Relaxed point defects in PbCdTeO6 (P321)

Each is one defect in a periodic cell, named by the atoms that it adds and removes. Nearby atoms may have rearranged, and its site needn't be the most stable one. Unless it was free, the lattice is the bulk crystal's, which may come from another functional.

One O vacancy (Cd9O53Pb9Te9), relaxed in r2SCAN:
80
Lattice="9.086 0 -4.924 -4.543 7.8687 -4.924 4.543 7.8687 4.924" pbc="T T T"
Cd 5.871 5.615 -7.41
Cd 1.908 7.886 -7.376
Cd 5.874 10.054 -7.379
O 4.443 4.237 -6.345
O 7.771 9.643 -6.307
O 1.499 9.869 -6.272
O 7.623 4.638 -6.175
O 0.209 6.821 -6.188
O 5.778 12.221 -6.223
O 3.272 6.909 -6.019
O 6.029 7.287 -6.044
O 4.359 9.49 -5.974
Pb 7.311 2.825 -5.009
Pb 7.887 7.913 -4.97
Pb 2.885 4.97 -4.925
Pb -1.204 7.877 -4.946
Te 4.547 7.868 -4.942
Pb 2.888 10.774 -4.872
Pb 7.428 12.866 -4.906
O 4.362 6.265 -3.89
O -3.064 8.485 -3.897
O 6.051 8.455 -3.868
O 8.906 14.159 -3.893
O 7.818 0.984 -3.849
O 3.295 8.827 -3.84
O 7.595 11.141 -3.676
O 3.118 3.292 -3.579
O 8.966 3.547 -3.632
O 5.891 3.632 -3.598
O 0.157 8.926 -3.598
O 9.252 8.895 -3.608
O 1.257 11.47 -3.615
O 5.929 13.808 -3.557
O 4.798 1.118 -3.536
O 1.45 5.916 -3.492
O -1.283 6.167 -3.495
O 4.421 11.505 -3.498
O 7.893 6.311 -3.311
Te 9.09 5.048 -2.571
Cd 11.012 7.868 -2.559
Cd 1.343 2.225 -2.489
Te 4.591 2.654 -2.468
Cd 5.872 5.638 -2.478
Cd 1.904 7.889 -2.474
Cd 5.816 10.091 -2.462
Te -0.008 10.522 -2.499
Te 9.037 10.524 -2.526
Cd 1.301 13.48 -2.466
Te 0.012 5.234 -2.404
Te 4.532 13.101 -2.392
O 7.728 9.708 -1.456
O 3.263 1.779 -1.35
O 4.481 4.24 -1.383
O 10.437 9.736 -1.423
O 1.403 9.83 -1.397
O -0.146 12.108 -1.404
O 1.284 4.278 -1.273
O 7.699 4.675 -1.304
O 0.196 6.815 -1.258
O 5.839 12.159 -1.312
O 5.902 7.298 -1.169
O 3.079 12.479 -1.245
O -0.25 1.592 -1.122
O 4.273 9.48 -1.085
O 1.436 15.164 -1.128
O 3.172 6.928 -1.019
O 12.223 6.935 -1.035
Pb 7.976 7.805 -0.089
Pb 2.918 4.976 -0.035
Te 4.538 7.886 -0.014
Pb 2.871 10.766 0.009
O 6.041 8.475 1.012
O 4.307 6.294 1.082
O 3.293 8.877 1.094
O 3.049 3.283 1.325
O 1.271 11.44 1.316
O 1.42 5.914 1.435
O 4.41 11.523 1.448
O 7.761 6.078 1.49
Te 4.518 7.888 4.893
